Relaxed structures: Al0.1875Ga0.8125N/In0.125Al0.875N on GaN(0001)

Each layer is strained to the substrate's lattice, and an alloy is one quasirandom cell.

A superlattice of the two layers (Al26Ga18In4N48), relaxed in r2SCAN:
96
Lattice="6.364 0 0 -3.182 5.5114 0 0 0 30.5396" pbc="T T T"
N 3.182 3.628 0.593
N 1.606 0.938 0.664
N 4.758 0.938 0.664
N 0 3.633 0.861
Al 0 1.8 1.275
Al 3.182 1.835 1.259
Ga -1.619 4.589 1.317
Ga 1.619 4.588 1.317
N 0 1.806 3.17
N 3.182 1.876 3.172
N -1.64 4.565 3.264
N 1.64 4.565 3.264
Ga 1.595 0.917 3.826
Ga 4.769 0.917 3.826
Ga 0 3.65 3.809
Al 3.182 3.654 3.849
N 3.182 3.658 5.743
N 1.594 0.914 5.779
N 4.771 0.914 5.779
N 0 3.661 5.774
Ga 0 1.828 6.404
Ga 3.182 1.83 6.405
Ga -1.593 4.582 6.392
Ga 1.593 4.582 6.392
N 0 1.83 8.359
N 3.182 1.829 8.357
N -1.59 4.591 8.355
N 1.59 4.591 8.355
Ga 1.59 0.916 8.993
Ga 4.774 0.916 8.993
Ga 0 3.668 8.981
Ga 3.182 3.669 8.97
N 0 3.633 10.941
N 3.182 3.634 10.917
N 1.589 0.957 10.963
N 4.775 0.957 10.963
Al 0 1.837 11.544
Al 3.182 1.844 11.522
Ga -1.598 4.587 11.535
Ga 1.598 4.587 11.535
N 3.182 1.896 13.411
N 0 1.846 13.45
N -1.633 4.572 13.487
N 1.633 4.572 13.487
Ga 1.617 0.924 14.051
Ga 4.747 0.924 14.052
Ga 0 3.698 14.087
Al 3.182 3.667 14.091
N 1.73 0.862 15.988
N 4.634 0.862 15.988
N 3.182 3.669 16.012
N 0 3.828 16.043
In 0 1.822 16.643
Al 3.182 1.84 16.643
Al -1.607 4.617 16.606
Al 1.607 4.617 16.606
N -1.723 4.687 18.499
N 1.723 4.687 18.499
N 3.182 1.845 18.588
N 0 1.708 18.752
Al 1.597 0.912 19.225
Al 4.767 0.912 19.225
In 0 3.733 19.223
Al 3.182 3.7 19.16
N 1.603 0.904 21.135
N 4.761 0.904 21.135
N 3.182 3.681 21.083
N 0 3.678 21.343
Al 0 1.813 21.741
Al 3.182 1.845 21.693
Al -1.613 4.595 21.753
Al 1.613 4.595 21.753
N 0 1.826 23.65
N 3.182 1.855 23.58
N -1.616 4.595 23.629
N 1.616 4.595 23.629
Al 1.616 0.916 24.175
Al 4.748 0.916 24.175
Al 0 3.699 24.164
Al 3.182 3.669 24.216
N 1.729 0.86 26.04
N 4.635 0.86 26.04
N 3.182 3.666 26.117
N 0 3.826 26.064
In 0 1.826 26.701
Al 3.182 1.828 26.713
Al -1.598 4.617 26.673
Al 1.598 4.617 26.673
N 3.182 1.835 28.649
N -1.718 4.683 28.568
N 1.718 4.683 28.568
N 0 1.699 28.809
Al 3.182 3.689 29.212
Al 1.601 0.909 29.291
Al 4.764 0.909 29.291
In 0 3.722 29.294

A superlattice of the two layers (Al25Ga20In3N48), relaxed in r2SCAN:
96
Lattice="6.364 0 0 -3.182 5.5114 0 0 0 30.5396" pbc="T T T"
N 0 1.812 0.623
N 3.182 1.877 0.627
N -1.641 4.568 0.663
N 1.641 4.568 0.663
Ga 0 3.662 1.241
Ga 1.595 0.913 1.265
Ga 4.77 0.913 1.265
Al 3.182 3.663 1.278
N 1.594 0.913 3.219
N 4.771 0.913 3.219
N 0 3.666 3.208
N 3.182 3.663 3.175
Ga 0 1.831 3.84
Ga 3.182 1.834 3.841
Ga -1.594 4.583 3.832
Ga 1.594 4.583 3.832
N 0 1.829 5.798
N 3.182 1.83 5.796
N -1.592 4.589 5.796
N 1.592 4.589 5.796
Ga 1.592 0.914 6.432
Ga 4.773 0.914 6.432
Ga 0 3.667 6.421
Ga 3.182 3.667 6.422
N 1.592 0.953 8.403
N 4.772 0.953 8.403
N 0 3.632 8.381
N 3.182 3.631 8.376
Al 0 1.833 8.975
Al 3.182 1.835 8.976
Ga -1.592 4.587 8.989
Ga 1.592 4.587 8.989
N 0 1.838 10.87
N 3.182 1.877 10.873
N -1.623 4.569 10.948
N 1.623 4.569 10.948
Ga 1.597 0.926 11.513
Ga 4.766 0.926 11.513
Ga 0 3.665 11.548
Al 3.182 3.66 11.522
N 3.182 3.656 13.418
N 1.602 0.925 13.465
N 4.762 0.925 13.465
N 0 3.669 13.52
Ga 0 1.81 14.101
Ga 3.182 1.841 14.127
Ga -1.618 4.6 14.086
Ga 1.617 4.6 14.086
N 0 1.688 16.044
N -1.722 4.669 16.034
N 1.722 4.669 16.034
N 3.182 1.839 16.118
Al 1.579 0.913 16.676
Al 4.785 0.913 16.676
In 0 3.677 16.682
Al 3.182 3.689 16.67
N 1.584 0.92 18.593
N 4.779 0.92 18.593
N 3.182 3.683 18.578
N 0 3.676 18.808
Al 0 1.822 19.238
Al 3.182 1.846 19.157
Al -1.612 4.603 19.218
Al 1.612 4.603 19.218
N 3.182 1.854 21.049
N 0 1.831 21.139
N -1.613 4.603 21.099
N 1.613 4.603 21.099
Al 0 3.707 21.644
Al 1.618 0.92 21.657
Al 4.745 0.92 21.657
Al 3.182 3.673 21.682
N 1.73 0.865 23.524
N 4.634 0.865 23.524
N 0 3.832 23.544
N 3.182 3.669 23.588
In 0 1.832 24.186
Al 3.182 1.834 24.2
Al -1.6 4.62 24.153
Al 1.6 4.62 24.153
N -1.721 4.685 26.048
N 1.721 4.685 26.048
N 3.182 1.842 26.142
N 0 1.705 26.301
Al 3.182 3.698 26.713
Al 1.6 0.908 26.778
Al 4.764 0.908 26.778
In 0 3.732 26.777
N 3.182 3.676 28.645
N 1.607 0.897 28.69
N 4.757 0.897 28.69
N 0 3.676 28.894
Al 0 1.807 29.274
Al 3.182 1.838 29.262
Al -1.611 4.59 29.317
Al 1.611 4.59 29.317
